Relaxed structures: Pm-3m TmTl(110) on Fm-3m InTe(110)

4 cells of TmTl(110) on 3 of InTe(110), with [001] along [1-1-2]; the film is strained by +2.4% and +2.4% in the plane and −2.3% along its normal. The learned potential PET-MAD placed the film on the substrate, for up to three pairs of terminations. DFT then relaxed up to 6 Å on each side of the interface, with the rest of the substrate held and the rest of the film rigid, and the same atoms of each slab alone.

The interface (18 In, 18 Te, 20 Tl and 20 Tm atoms), relaxed in r2SCAN+rVV10:
76
Lattice="4.3823 6.1975 0 -8.7645 6.1975 0 0 0 38.4" pbc="T T F"
Te -6.57 6.185 7.018
Te -2.188 6.185 7.018
Te 2.195 6.185 7.018
In -2.192 3.086 7.26
In -6.575 9.283 7.26
In -2.192 9.283 7.26
In -4.374 6.189 9.057
In 0.008 6.189 9.057
In -4.374 12.386 9.057
Te -0.001 3.087 9.402
Te -4.383 9.285 9.402
Te -0.001 9.285 9.402
In -2.192 3.096 11.538
In 2.19 3.096 11.538
Te -6.576 6.195 11.453
Te -2.194 6.195 11.453
Te 2.188 6.195 11.453
In -2.192 9.294 11.538
In -8.76 6.196 13.598
In -4.422 6.211 13.559
In 0.033 6.184 13.552
Te -4.378 3.099 13.703
Te 0.05 3.13 13.765
Te -4.418 9.271 13.768
In -2.192 3.127 15.779
In -2.169 9.274 15.782
Te -6.533 6.159 15.985
Te 2.153 6.244 15.973
Te -2.184 6.2 16.088
In -6.558 9.298 16.095
Te -4.359 3.097 17.99
In 0.018 6.21 18.038
In 4.373 6.192 18.035
In -4.388 6.184 18.053
Te -0.321 3.046 18.289
Te -4 9.357 18.279
Tm -6.214 4.419 20.111
Tm 1.899 7.94 20.073
Tm 0.107 4.589 20.745
Tl 3.206 4.915 20.725
Tl -7.464 7.479 20.717
Tm -4.378 7.812 20.748
Tl -3.114 4.811 20.888
Tl -1.189 7.572 20.889
Tl -1.014 2.921 23.237
Tl -5.386 6.088 23.244
Tm -4.256 3.039 23.256
Tm -8.584 6.081 23.32
Tl 1.302 6.198 23.26
Tl -3.107 9.247 23.277
Tm -6.471 9.259 23.302
Tm -2.037 6.104 23.497
Tm -2.048 1.475 25.878
Tm -6.43 4.574 25.878
Tl -3.144 4.574 25.878
Tm 0.143 4.574 25.878
Tl -7.526 7.672 25.878
Tm -4.239 7.672 25.878
Tl -0.953 7.672 25.878
Tl -5.335 10.771 25.878
Tm -4.237 3.025 28.504
Tl -0.95 3.023 28.498
Tm -8.619 6.124 28.504
Tl -5.332 6.122 28.498
Tm -2.046 6.124 28.504
Tl 1.242 6.122 28.498
Tm -6.428 9.223 28.504
Tl -3.141 9.221 28.498
Tm -2.049 1.466 31.137
Tm -6.431 4.565 31.137
Tm 0.142 4.565 31.137
Tm -4.24 7.663 31.137
Tl -3.138 4.564 31.261
Tl -7.521 7.663 31.261
Tl -0.947 7.663 31.261
Tl -5.329 10.762 31.261

The strained slab of Pm-3m TmTl(110) alone (20 Tl and 20 Tm atoms), relaxed in r2SCAN+rVV10:
40
Lattice="4.3823 6.1975 0 -8.7645 6.1975 0 0 0 24" pbc="T T F"
Tl -2.798 4.31 6.676
Tl -7.16 7.435 6.675
Tl -0.587 7.436 6.681
Tl -4.99 10.504 6.683
Tm -1.745 1.264 6.813
Tm -6.142 4.371 6.824
Tm 0.43 4.367 6.824
Tm -3.937 7.455 6.813
Tm -4.146 2.964 9.447
Tl -0.864 2.978 9.415
Tl -5.257 6.065 9.415
Tl 1.313 6.066 9.415
Tm -6.339 9.16 9.447
Tl -3.058 9.178 9.415
Tm -8.552 6.078 9.461
Tm -1.978 6.076 9.462
Tm -2.001 1.447 12.015
Tm -6.384 4.546 12.015
Tl -3.097 4.546 12.015
Tm 0.19 4.546 12.015
Tl -7.479 7.644 12.015
Tm -4.193 7.644 12.015
Tl -0.906 7.644 12.015
Tl -5.288 10.743 12.015
Tm -4.19 2.997 14.641
Tl -0.903 2.996 14.635
Tm -8.573 6.096 14.641
Tl -5.285 6.094 14.635
Tm -1.999 6.096 14.641
Tl 1.288 6.094 14.635
Tm -6.381 9.195 14.641
Tl -3.094 9.193 14.635
Tm -2.002 1.438 17.274
Tm -6.385 4.537 17.274
Tm 0.189 4.537 17.274
Tm -4.194 7.636 17.274
Tl -3.092 4.536 17.398
Tl -7.474 7.635 17.398
Tl -0.9 7.635 17.398
Tl -5.283 10.734 17.398
